Relaxed surfaces of Ba2RhZn (P63/mmc)

Miller indices refer to the conventional cell with roughly a = 4.5 Å, c = 16.9 Å. A slab's termination, or an adsorbate's site, needn't be the most stable one. Unless it was free, the lattice is the bulk crystal's, which may come from another functional.

A (0001) slab (4 Ba, 2 Rh and 2 Zn atoms), relaxed in RPBE:
8
Lattice="4.4323 0 0 -2.2162 3.8385 0 0 0 28.3054" pbc="T T F"
Ba 0 2.559 7.639
Rh 2.216 1.279 9.73
Zn 0 0 9.77
Ba 0 2.559 11.957
Ba 2.216 1.279 16.348
Zn 0 0 18.535
Rh 0 2.559 18.575
Ba 2.216 1.279 20.667

A (0001) slab with H added as an adsorbate (12 Ba, 1 H, 6 Rh and 6 Zn atoms), relaxed in RPBE with the first 15 atoms held:
25
Lattice="0 7.677 0 -6.6485 3.8385 0 0 0 28.3054" pbc="T T F"
Ba -4.432 2.559 6.39
Ba 0 2.559 6.39
Ba -2.216 6.397 6.39
Zn 0 0 8.522
Rh -2.216 1.279 8.482
Zn -2.216 3.838 8.522
Rh -4.432 5.118 8.482
Rh 0 5.118 8.482
Zn -4.432 7.677 8.522
Ba -4.432 2.559 10.709
Ba 0 2.559 10.709
Ba -2.216 6.397 10.709
Ba -2.216 1.279 15.097
Ba -4.432 5.118 15.097
Ba 0 5.118 15.097
Zn -2.216 3.838 17.193
Zn 0 0 17.34
Rh -4.429 2.561 17.262
Rh -0.003 2.561 17.262
Rh -2.216 6.394 17.262
Zn -4.432 7.677 17.34
Ba -2.216 1.429 19.484
Ba -4.303 5.043 19.484
Ba -0.129 5.043 19.484
H -2.216 3.838 20.644

A (0001) slab with H added as an adsorbate (12 Ba, 1 H, 6 Rh and 6 Zn atoms), relaxed in RPBE with the first 15 atoms held:
25
Lattice="0 7.677 0 -6.6485 3.8385 0 0 0 28.3054" pbc="T T F"
Ba -4.432 2.559 6.39
Ba 0 2.559 6.39
Ba -2.216 6.397 6.39
Zn 0 0 8.522
Rh -2.216 1.279 8.482
Zn -2.216 3.838 8.522
Rh -4.432 5.118 8.482
Rh 0 5.118 8.482
Zn -4.432 7.677 8.522
Ba -4.432 2.559 10.709
Ba 0 2.559 10.709
Ba -2.216 6.397 10.709
Ba -2.216 1.279 15.097
Ba -4.432 5.118 15.097
Ba 0 5.118 15.097
Rh 0 2.559 17.118
Rh -4.432 2.559 17.335
Zn -2.24 3.852 17.295
Rh -2.216 6.397 17.335
Zn 0 7.65 17.295
Zn -4.409 7.691 17.295
Ba -2.085 1.355 19.492
Ba 0 4.967 19.492
Ba -4.563 5.193 19.492
H 0 2.559 20.739

A (0001) slab with H added as an adsorbate (12 Ba, 1 H, 6 Rh and 6 Zn atoms), relaxed in RPBE with the first 15 atoms held:
25
Lattice="0 7.677 0 -6.6485 3.8385 0 0 0 28.3054" pbc="T T F"
Ba -4.432 2.559 6.39
Ba 0 2.559 6.39
Ba -2.216 6.397 6.39
Zn 0 0 8.522
Rh -2.216 1.279 8.482
Zn -2.216 3.838 8.522
Rh -4.432 5.118 8.482
Rh 0 5.118 8.482
Zn -4.432 7.677 8.522
Ba -4.432 2.559 10.709
Ba 0 2.559 10.709
Ba -2.216 6.397 10.709
Ba -2.216 1.279 15.097
Ba -4.432 5.118 15.097
Ba 0 5.118 15.097
Rh 0 2.559 17.299
Zn -6.634 3.83 17.301
Zn -2.23 3.83 17.301
Rh -2.216 6.397 17.299
Zn -4.432 7.693 17.301
Rh -4.432 2.559 17.558
H -4.432 2.559 19.302
Ba -2.159 1.247 19.492
Ba -0.057 5.085 19.492
Ba -4.432 5.184 19.492

A (0001) slab with OH added as an adsorbate (12 Ba, 1 H, 1 O, 6 Rh and 6 Zn atoms), relaxed in RPBE with the first 15 atoms held:
26
Lattice="0 7.677 0 -6.6485 3.8385 0 0 0 28.3054" pbc="T T F"
Ba -4.432 2.559 6.39
Ba 0 2.559 6.39
Ba -2.216 6.397 6.39
Zn 0 0 8.522
Rh -2.216 1.279 8.482
Zn -2.216 3.838 8.522
Rh -4.432 5.118 8.482
Rh 0 5.118 8.482
Zn -4.432 7.677 8.522
Ba -4.432 2.559 10.709
Ba 0 2.559 10.709
Ba -2.216 6.397 10.709
Ba -2.216 1.279 15.097
Ba -4.432 5.118 15.097
Ba 0 5.118 15.097
Rh -4.438 2.563 17.242
Rh 0.001 2.552 17.242
Zn -6.647 3.839 17.181
Rh -2.209 6.401 17.242
Zn -2.216 3.839 17.338
Zn -4.432 7.677 17.338
Ba -2.083 1.204 19.493
Ba -4.563 5.042 19.494
Ba -6.647 9.109 19.494
O -6.647 3.839 20.755
H 0 0.003 21.727

A (0001) slab with OH added as an adsorbate (12 Ba, 1 H, 1 O, 6 Rh and 6 Zn atoms), relaxed in RPBE with the first 15 atoms held:
26
Lattice="0 7.677 0 -6.6485 3.8385 0 0 0 28.3054" pbc="T T F"
Ba -4.432 2.559 6.39
Ba 0 2.559 6.39
Ba -2.216 6.397 6.39
Zn 0 0 8.522
Rh -2.216 1.279 8.482
Zn -2.216 3.838 8.522
Rh -4.432 5.118 8.482
Rh 0 5.118 8.482
Zn -4.432 7.677 8.522
Ba -4.432 2.559 10.709
Ba 0 2.559 10.709
Ba -2.216 6.397 10.709
Ba -2.216 1.279 15.097
Ba -4.432 5.118 15.097
Ba 0 5.118 15.097
Rh 0 2.559 17.088
Rh -4.432 2.56 17.301
Zn -2.236 3.851 17.283
Rh -2.216 6.399 17.301
Zn -4.412 7.69 17.283
Zn 0 7.654 17.283
Ba -2.076 1.362 19.492
Ba 0 4.958 19.491
Ba -4.572 5.201 19.492
O 0 2.561 20.829
H 0 2.56 21.802

A (0001) slab with H added as an adsorbate (12 Ba, 1 H, 6 Rh and 6 Zn atoms), relaxed in r2SCAN with the first 12 atoms held:
25
Lattice="0 7.677 0 -6.6485 3.8385 0 0 0 28.2337" pbc="T T F"
Ba -4.432 2.559 6.535
Ba 0 2.559 6.535
Ba -2.216 6.397 6.535
Zn 0 0 8.595
Rh -2.216 1.279 8.558
Zn -2.216 3.838 8.595
Rh -4.432 5.118 8.558
Rh 0 5.118 8.558
Zn -4.432 7.677 8.595
Ba -4.432 2.559 10.727
Ba 0 2.559 10.727
Ba -2.216 6.397 10.727
Ba -4.472 5.083 15.125
Ba -6.609 8.921 15.125
Ba -2.216 8.854 15.125
Zn -2.216 3.779 17.12
Rh -0.003 2.502 17.236
Rh -2.216 6.335 17.235
Rh -4.429 10.179 17.236
Zn -4.432 7.618 17.327
Zn 0 7.618 17.327
Ba -2.216 1.38 19.378
Ba -4.287 4.978 19.376
Ba -0.146 4.978 19.376
H -2.216 3.776 20.524

A (0001) slab with H added as an adsorbate (12 Ba, 1 H, 6 Rh and 6 Zn atoms), relaxed in r2SCAN with the first 12 atoms held:
25
Lattice="0 7.677 0 -6.6485 3.8385 0 0 0 28.2337" pbc="T T F"
Ba -4.432 2.559 6.535
Ba 0 2.559 6.535
Ba -2.216 6.397 6.535
Zn 0 0 8.595
Rh -2.216 1.279 8.558
Zn -2.216 3.838 8.595
Rh -4.432 5.118 8.558
Rh 0 5.118 8.558
Zn -4.432 7.677 8.595
Ba -4.432 2.559 10.727
Ba 0 2.559 10.727
Ba -2.216 6.397 10.727
Ba -2.201 1.344 15.125
Ba -4.448 5.182 15.125
Ba 0 5.156 15.125
Rh 0 2.616 17.092
Zn 0 0.013 17.264
Rh -4.432 2.616 17.303
Zn -2.254 3.917 17.263
Rh -2.216 6.455 17.303
Zn -4.395 7.756 17.263
Ba -2.074 1.419 19.39
Ba 0 5.012 19.39
Ba -4.574 5.257 19.39
H 0 2.617 20.624

A (0001) slab with H added as an adsorbate (12 Ba, 1 H, 6 Rh and 6 Zn atoms), relaxed in r2SCAN with the first 12 atoms held:
25
Lattice="0 7.677 0 -6.6485 3.8385 0 0 0 28.2337" pbc="T T F"
Ba -4.432 2.559 6.535
Ba 0 2.559 6.535
Ba -2.216 6.397 6.535
Zn 0 0 8.595
Rh -2.216 1.279 8.558
Zn -2.216 3.838 8.595
Rh -4.432 5.118 8.558
Rh 0 5.118 8.558
Zn -4.432 7.677 8.595
Ba -4.432 2.559 10.727
Ba 0 2.559 10.727
Ba -2.216 6.397 10.727
Ba -2.187 1.263 15.098
Ba -0.029 5.101 15.098
Ba -4.432 5.152 15.098
Rh 0 2.559 17.245
Zn -6.627 3.826 17.241
Zn -2.238 3.826 17.241
Rh -2.216 6.397 17.245
Zn -4.432 7.702 17.241
Rh -4.432 2.559 17.477
H -4.432 2.559 19.2
Ba -2.161 1.247 19.359
Ba -0.056 5.086 19.359
Ba -4.432 5.182 19.359

A (0001) slab with CO added as an adsorbate (12 Ba, 1 C, 1 O, 6 Rh and 6 Zn atoms, net moment 2.2 μB), relaxed in r2SCAN with the first 12 atoms held:
26
Lattice="0 7.677 0 -6.6485 3.8385 0 0 0 28.2337" pbc="T T F"
Ba -4.432 2.559 6.535
Ba 0 2.559 6.535
Ba -2.216 6.397 6.535
Zn 0 0 8.595
Rh -2.216 1.279 8.558
Zn -2.216 3.838 8.595
Rh -4.432 5.118 8.558
Rh 0 5.118 8.558
Zn -4.432 7.677 8.595
Ba -4.432 2.559 10.727
Ba 0 2.559 10.727
Ba -2.216 6.397 10.727
Ba -4.453 5.104 15.09
Ba -2.239 8.945 15.09
Ba -6.646 8.958 15.086
Rh -4.438 10.232 17.101
Rh -0.017 2.538 17.2
Zn -2.209 3.843 17.203
Rh -2.243 6.393 17.2
Zn -4.457 7.659 17.223
Zn -0.028 7.665 17.223
Ba -2.293 1.325 19.358
Ba -4.431 5.029 19.358
Ba -6.602 8.983 19.402
C -4.565 10.16 20.818
O -3.552 3.067 21.198

A (0001) slab with CO added as an adsorbate (12 Ba, 1 C, 1 O, 6 Rh and 6 Zn atoms, net moment 2.3 μB), relaxed in r2SCAN with the first 12 atoms held:
26
Lattice="0 7.677 0 -6.6485 3.8385 0 0 0 28.2337" pbc="T T F"
Ba -4.432 2.559 6.535
Ba 0 2.559 6.535
Ba -2.216 6.397 6.535
Zn 0 0 8.595
Rh -2.216 1.279 8.558
Zn -2.216 3.838 8.595
Rh -4.432 5.118 8.558
Rh 0 5.118 8.558
Zn -4.432 7.677 8.595
Ba -4.432 2.559 10.727
Ba 0 2.559 10.727
Ba -2.216 6.397 10.727
Ba -2.222 1.32 15.099
Ba -4.397 5.16 15.101
Ba -6.635 8.961 15.101
Rh -4.426 2.593 17.147
Rh -6.622 6.449 17.13
Rh -2.214 6.405 17.129
Zn -0.001 0.039 17.178
Zn -2.202 3.853 17.271
Zn -4.405 7.713 17.271
Ba -2.08 1.239 19.419
Ba -4.516 5.074 19.366
Ba -6.619 9.108 19.366
C -0.059 0.072 20.84
O -5.688 3.323 21.224

A (0001) slab with S added as an adsorbate (12 Ba, 6 Rh, 1 S and 6 Zn atoms), relaxed in r2SCAN with the first 12 atoms held:
25
Lattice="0 7.677 0 -6.6485 3.8385 0 0 0 28.2337" pbc="T T F"
Ba -4.432 2.559 6.535
Ba 0 2.559 6.535
Ba -2.216 6.397 6.535
Zn 0 0 8.595
Rh -2.216 1.279 8.558
Zn -2.216 3.838 8.595
Rh -4.432 5.118 8.558
Rh 0 5.118 8.558
Zn -4.432 7.677 8.595
Ba -4.432 2.559 10.727
Ba 0 2.559 10.727
Ba -2.216 6.397 10.727
Ba -2.237 1.292 15.149
Ba -4.411 5.13 15.149
Ba 0 5.093 15.149
Zn 0 0 17.196
Rh -4.432 2.559 17.179
Rh 0 2.559 17.179
Rh -2.216 6.398 17.179
Zn -2.216 3.838 17.315
Zn -4.432 7.677 17.315
Ba -2.126 1.227 19.448
Ba -4.523 5.066 19.448
Ba 0 5.222 19.448
S 0 0 21.057

A (0001) slab with S added as an adsorbate (12 Ba, 6 Rh, 1 S and 6 Zn atoms), relaxed in r2SCAN with the first 12 atoms held:
25
Lattice="0 7.677 0 -6.6485 3.8385 0 0 0 28.2337" pbc="T T F"
Ba -4.432 2.559 6.535
Ba 0 2.559 6.535
Ba -2.216 6.397 6.535
Zn 0 0 8.595
Rh -2.216 1.279 8.558
Zn -2.216 3.838 8.595
Rh -4.432 5.118 8.558
Rh 0 5.118 8.558
Zn -4.432 7.677 8.595
Ba -4.432 2.559 10.727
Ba 0 2.559 10.727
Ba -2.216 6.397 10.727
Ba -2.199 1.344 15.162
Ba -4.45 5.183 15.162
Ba 0 5.153 15.162
Rh 0 2.613 17.07
Zn 0 0.035 17.284
Rh -4.432 2.614 17.29
Zn -2.234 3.904 17.284
Rh -2.216 6.453 17.29
Zn -4.415 7.743 17.284
Ba -2.133 1.384 19.484
Ba 0 5.079 19.485
Ba -4.516 5.223 19.484
S 0 2.616 21.11

A (0001) slab with O added as an adsorbate (12 Ba, 1 O, 6 Rh and 6 Zn atoms), relaxed in r2SCAN with the first 12 atoms held:
25
Lattice="0 7.677 0 -6.6485 3.8385 0 0 0 28.2337" pbc="T T F"
Ba -4.432 2.559 6.535
Ba 0 2.559 6.535
Ba -2.216 6.397 6.535
Zn 0 0 8.595
Rh -2.216 1.279 8.558
Zn -2.216 3.838 8.595
Rh -4.432 5.118 8.558
Rh 0 5.118 8.558
Zn -4.432 7.677 8.595
Ba -4.432 2.559 10.727
Ba 0 2.559 10.727
Ba -2.216 6.397 10.727
Ba -2.256 1.303 15.153
Ba -4.392 5.141 15.153
Ba 0 5.072 15.153
Zn 0 0 17.123
Rh -4.416 2.55 17.137
Rh 0 2.578 17.137
Rh -2.232 6.388 17.137
Zn -2.216 3.838 17.352
Zn -4.432 7.677 17.352
Ba -1.992 1.15 19.468
Ba -4.657 4.989 19.468
Ba 0 5.377 19.468
O 0 0 20.131

A (0001) slab (12 Ba, 6 Rh and 6 Zn atoms), relaxed in r2SCAN with the first 12 atoms held:
24
Lattice="0 7.677 0 -6.6485 3.8385 0 0 0 28.2337" pbc="T T F"
Ba -4.432 2.559 6.535
Ba 0 2.559 6.535
Ba -2.216 6.397 6.535
Zn 0 0 8.595
Rh -2.216 1.279 8.558
Zn -2.216 3.838 8.595
Rh -4.432 5.118 8.558
Rh 0 5.118 8.558
Zn -4.432 7.677 8.595
Ba -4.432 2.559 10.727
Ba 0 2.559 10.727
Ba -2.216 6.397 10.727
Ba -2.214 1.278 15.065
Ba -4.434 5.117 15.065
Ba 0 5.12 15.065
Zn 0 0 17.204
Rh -4.432 2.559 17.24
Rh 0 2.559 17.24
Zn -2.216 3.838 17.198
Rh -2.217 6.397 17.24
Zn -4.432 7.677 17.198
Ba -2.214 1.279 19.265
Ba -4.434 5.117 19.265
Ba 0 5.12 19.265

A (0001) slab (4 Ba, 2 Rh and 2 Zn atoms, net moment 0.3 μB), relaxed in r2SCAN+rVV10:
8
Lattice="4.4323 0 0 -2.2162 3.8385 0 0 0 28.2238" pbc="T T F"
Ba 2.216 1.279 7.89
Zn 0 0 9.938
Rh 0 2.559 9.901
Ba 2.216 1.279 12.053
Ba 0 2.559 16.17
Zn 0 0 18.286
Rh 2.216 1.279 18.323
Ba 0 2.559 20.334

A (0001) slab with Ba8Rh2 beyond the crystal's formula (16 Ba, 6 Rh and 4 Zn atoms, net moment 2.3 μB), relaxed in r2SCAN+rVV10:
26
Lattice="4.4323 0 0 0 7.677 0 0 0 44.7014" pbc="T T F"
Ba 0.006 7.456 8.723
Ba 2.221 3.839 8.754
Rh 0.004 5.072 10.422
Ba 0.005 2.632 12.198
Ba 2.221 6.283 12.169
Ba 2.215 1.287 16.118
Ba 4.432 5.102 16.119
Rh 4.432 2.557 18.212
Zn 2.216 3.837 18.222
Rh 2.215 6.391 18.208
Zn 4.432 7.672 18.203
Ba 2.215 1.272 20.302
Ba 4.432 5.119 20.308
Ba 0.001 2.558 24.394
Ba 2.217 6.405 24.4
Zn 0.001 0.005 26.498
Rh 2.217 1.286 26.493
Zn 2.217 3.84 26.48
Rh 0 5.12 26.49
Ba 0.001 2.575 28.582
Ba 2.217 6.39 28.584
Ba 2.212 1.394 32.532
Ba 4.427 5.045 32.504
Rh 4.428 2.605 34.279
Ba 2.211 3.838 35.947
Ba 4.427 0.221 35.978

A (0001) slab with Ba4Zn2 beyond the crystal's formula (12 Ba, 4 Rh and 6 Zn atoms, net moment 1.5 μB), relaxed in r2SCAN+rVV10:
22
Lattice="4.4323 0 0 0 7.677 0 0 0 36.4626" pbc="T T F"
Ba 2.216 1.303 7.725
Ba 0 5.038 7.808
Rh 0 2.574 9.828
Zn 0 0.063 9.856
Zn 2.216 3.721 9.885
Ba 0 5.058 12.02
Ba 2.216 1.283 12.055
Ba 0 2.602 16.137
Ba 2.216 6.429 16.123
Zn 0 0.037 18.224
Rh 2.216 1.318 18.236
Zn 2.216 3.875 18.238
Rh 0 5.156 18.226
Ba 0 2.59 20.339
Ba 2.216 6.44 20.325
Ba 2.216 1.22 24.443
Ba 0 5.121 24.408
Zn 2.216 3.902 26.607
Rh 2.216 6.413 26.635
Zn 0 7.559 26.578
Ba 2.216 1.2 28.655
Ba 0 5.141 28.738
